Relaxed point defects in La18Ni12O41 (Cm)

Each is one defect in a periodic cell, named by the atoms that it adds and removes. Nearby atoms may have rearranged, and its site needn't be the most stable one. Unless it was free, the lattice is the bulk crystal's, which may come from another functional.

One interstitial Li atom (La36LiNi24O82), relaxed in r2SCAN+U with the lattice free:
143
Lattice="2.3392 0 -7.4501 -12.3317 0 0.0039 -12.3318 20.1656 0.0039" pbc="T T T"
Ni -3.965 2.035 -7.404
Ni -10.088 8.115 -7.408
La -16.035 10.086 -7.42
Ni -10.088 12.056 -7.408
Ni -16.297 18.137 -7.4
O -3.707 4.187 -7.177
O -9.826 5.939 -7.162
O -9.826 14.232 -7.162
O -16.039 15.985 -7.173
La -9.564 0.003 -7.108
O -14.437 7.749 -6.781
O -8.178 8.424 -6.759
O -8.178 11.747 -6.759
O -14.437 12.423 -6.781
O -8.241 2.271 -6.721
O -20.573 17.9 -6.717
O -2.121 1.661 -6.639
O -14.453 18.51 -6.635
O -12.596 4.08 -6.476
O -12.596 16.091 -6.476
O -6.512 6.022 -6.325
O -18.844 14.149 -6.321
Ni -0.252 2.029 -6.221
Ni -6.406 8.075 -6.175
Ni -6.406 12.097 -6.175
Ni -12.584 18.142 -6.217
La -6.227 0.003 -6.071
La -6.373 3.642 -6.079
La -12.511 6.46 -6.11
La -12.52 10.086 -6.128
La -12.511 13.711 -6.11
La -18.705 16.529 -6.075
O -10.728 1.821 -5.65
O -4.619 8.204 -5.562
O -16.951 11.968 -5.558
O -10.728 18.35 -5.65
O -4.624 1.858 -5.537
O -10.678 8.228 -5.49
O -10.678 11.944 -5.49
O -16.956 18.313 -5.533
O -14.899 10.086 -5.356
O -8.522 0.003 -5.107
La -2.705 3.653 -5.005
La -8.857 6.463 -4.972
La -8.857 13.709 -4.972
La -15.037 16.518 -5.001
Ni -8.843 1.992 -4.881
Ni -14.987 8.137 -4.941
Ni -14.987 12.035 -4.941
Ni -21.175 18.179 -4.877
La -2.89 0.003 -4.806
La -8.96 10.086 -4.822
O -8.893 4.131 -4.606
O -2.67 5.986 -4.625
O -15.002 14.185 -4.621
O -8.893 16.04 -4.606
O -0.72 2.187 -4.354
O -6.99 8.191 -4.391
O -6.99 11.98 -4.391
O -13.07 8.266 -4.283
O -13.07 11.905 -4.283
O -13.052 17.985 -4.35
O -6.983 1.98 -4.184
O -19.315 18.191 -4.18
O -5.247 4.216 -3.909
O -11.494 5.885 -3.924
O -11.494 14.286 -3.924
O -17.578 15.956 -3.905
Ni -5.134 2.042 -3.663
Ni -11.27 8.08 -3.665
Ni -11.27 12.091 -3.665
Ni -17.466 18.129 -3.659
La -11.21 3.601 -3.631
La -5.076 6.525 -3.633
La -17.289 10.086 -3.551
La -17.407 13.647 -3.629
La -11.21 16.57 -3.631
O -5.08 0.003 -3.498
La 0.977 0.003 -3.457
O -11.075 10.086 -3.437
O -3.275 2.203 -3.193
O -15.607 17.969 -3.189
O -9.506 1.667 -3.059
O -9.479 7.8 -3.07
O -15.534 8.44 -3.064
O -15.534 11.731 -3.064
O -9.479 12.372 -3.07
O -21.838 18.504 -3.055
O -1.506 0.003 -2.963
O -8.025 10.086 -2.657
La -7.732 0.003 -2.503
Ni -1.43 1.996 -2.499
La -7.56 3.679 -2.485
La -13.764 6.461 -2.521
La -13.764 13.711 -2.521
La -19.892 16.492 -2.481
Ni -13.762 18.175 -2.495
Ni -7.595 8.169 -2.447
La -13.702 10.086 -2.399
Ni -7.595 12.002 -2.447
O -7.375 6.045 -2.268
O -19.707 14.126 -2.264
O -13.643 4.095 -2.152
O -13.643 16.076 -2.152
O -11.836 7.927 -1.85
O -11.836 12.244 -1.85
O -5.61 2.186 -1.794
O -5.706 8.403 -1.848
O -18.038 11.768 -1.844
O -17.942 17.985 -1.791
O -11.939 1.683 -1.708
O -11.939 18.489 -1.708
O -10.208 4.149 -1.472
O -3.984 5.965 -1.55
O -16.316 14.206 -1.546
O -10.208 16.022 -1.472
La -10.046 10.086 -1.262
La -4.316 0.003 -1.18
Li -1.593 0.003 -1.222
Ni -9.98 2.013 -1.151
La -3.792 3.659 -1.208
Ni -16.126 8.098 -1.175
Ni -16.126 12.073 -1.175
La -16.123 16.513 -1.204
La -10.027 6.449 -1.128
La -10.027 13.722 -1.128
Ni -22.312 18.158 -1.147
O -15.974 10.086 -0.771
O -9.729 0.003 -0.746
O -2.201 1.615 -0.632
O -8.11 2.395 -0.596
O -14.255 7.766 -0.561
O -14.255 12.406 -0.561
O -20.442 17.776 -0.592
O -14.533 18.557 -0.628
O -8.159 8.341 -0.495
O -8.159 11.83 -0.495
O -6.561 0.003 -0.274
O -12.697 10.086 -0.223
La -12.482 3.586 -0.03
La -6.3 6.514 -0.041
La -18.632 13.657 -0.037
La -12.482 16.585 -0.03

One interstitial B atom (BLa36Ni24O82, net moment 0.1 μB), relaxed in r2SCAN+U with the lattice free:
143
Lattice="2.3748 -0.0032 -7.5534 -12.2961 0.0023 0.0755 -12.3005 20.1051 0.0828" pbc="T T T"
Ni -3.887 1.95 -7.483
La -9.825 -0.002 -7.432
Ni -9.943 7.943 -7.376
Ni -10.087 12.104 -7.425
Ni -16.19 18.144 -7.398
La -16.053 10.061 -7.329
O -3.645 4.173 -7.187
O -9.804 5.899 -7.163
O -9.711 14.206 -7.176
O -15.935 15.928 -7.117
O -2.005 1.663 -6.826
O -8.243 2.344 -6.808
O -14.376 7.719 -6.797
O -8.204 11.625 -6.812
O -14.372 12.26 -6.784
O -8.152 8.473 -6.746
O -20.533 17.765 -6.718
O -14.306 18.444 -6.739
O -12.59 16.035 -6.35
O -12.582 4.094 -6.335
O -6.478 5.997 -6.344
O -18.772 14.086 -6.283
Ni -0.217 2.031 -6.233
Ni -6.375 8.046 -6.211
Ni -6.398 12.038 -6.211
Ni -12.518 18.078 -6.15
La -6.297 3.58 -6.128
La -12.507 13.719 -6.063
La -18.608 20.093 -6.113
La -12.499 6.423 -5.996
La -18.607 16.496 -6.041
La -12.422 10.195 -5.683
O -4.479 1.796 -5.56
O -4.569 8.197 -5.643
O -10.716 1.87 -5.524
O -10.653 8.194 -5.541
O -16.901 11.838 -5.518
O -10.627 11.915 -5.529
O -10.718 18.223 -5.52
O -16.783 18.287 -5.472
O -8.65 -0.002 -5.388
O -14.796 10.068 -5.186
La -2.687 3.586 -5.018
La -8.782 6.407 -4.963
La -8.803 13.683 -4.956
Ni -8.798 1.934 -4.942
Ni -14.967 8.08 -4.914
Ni -15.009 12.058 -4.914
La -15.001 16.508 -4.935
Ni -21.093 18.166 -4.855
La -8.875 10.051 -4.815
O -2.587 5.952 -4.66
La -15.075 20.1 -4.74
O -8.863 4.118 -4.584
O -14.991 14.151 -4.597
O -8.839 15.986 -4.576
O -0.813 1.933 -4.408
O -6.906 8.191 -4.366
O -6.972 11.909 -4.37
O -6.911 1.87 -4.311
O -13.111 18.156 -4.326
O -13.081 8.245 -4.238
O -13.088 11.998 -4.246
O -19.209 18.243 -4.221
O -5.199 4.191 -4.009
O -11.544 5.869 -3.861
O -11.46 14.246 -3.854
O -17.541 15.908 -3.898
Ni -5.077 2.002 -3.675
La -5.071 6.443 -3.674
La -11.212 3.536 -3.583
Ni -11.21 8.006 -3.618
La -5.086 10.042 -3.596
Ni -11.201 12.154 -3.602
La -17.383 13.642 -3.561
La -11.196 16.558 -3.571
Ni -17.384 18.097 -3.589
O -11.096 10.074 -3.507
La -23.424 20.1 -3.395
O -17.224 20.103 -3.309
O -3.258 2.291 -3.072
O -9.365 7.67 -3.052
O -9.345 1.636 -3.035
O -15.556 8.391 -3.005
O -15.526 11.718 -2.981
O -9.372 12.411 -2.991
O -15.57 17.807 -2.991
O -21.643 18.46 -2.949
La -13.689 10.181 -2.781
O -8.034 10.04 -2.639
O -14.119 20.099 -2.599
Ni -1.418 1.919 -2.456
La -7.578 3.596 -2.497
La -13.675 6.398 -2.52
La -13.698 13.737 -2.454
Ni -7.558 8.123 -2.416
Ni -7.545 11.953 -2.396
La -19.873 16.485 -2.405
Ni -13.723 18.178 -2.369
La -19.775 20.097 -2.361
O -13.485 4.102 -2.156
O -7.225 5.969 -2.238
O -19.52 14.104 -2.129
O -13.51 16.032 -2.134
O -11.838 1.698 -1.784
O -5.656 2.223 -1.813
O -5.721 8.482 -1.758
O -11.841 18.402 -1.768
O -11.77 7.906 -1.71
O -17.946 11.575 -1.685
O -11.842 12.09 -1.727
O -17.965 17.892 -1.732
O -3.959 5.92 -1.567
O -10.086 4.143 -1.514
O -10.087 15.955 -1.492
O -16.379 14.162 -1.426
La -10.007 10.062 -1.263
La -3.865 0 -1.229
Ni -16.21 7.929 -1.153
Ni -9.939 1.985 -1.117
La -3.828 3.61 -1.125
La -9.975 6.411 -1.097
Ni -16.055 12.082 -1.081
La -10.009 13.679 -1.053
La -16.148 16.49 -1.043
Ni -22.235 18.116 -1.031
O -15.478 9.881 -0.642
O -22.126 20.104 -0.62
O -1.997 1.759 -0.495
O -8.085 2.347 -0.509
O -14.259 7.857 -0.501
O -8.193 8.297 -0.475
B -14.293 9.229 -0.453
O -8.152 11.745 -0.454
O -14.251 12.596 -0.466
O -20.385 17.748 -0.42
O -14.297 18.375 -0.403
O -13.134 9.902 -0.201
O -18.834 20.101 -0.203
La -6.334 6.454 0.01
La -12.479 3.563 0.06
La -18.584 13.641 0.073
La -12.468 16.548 0.069
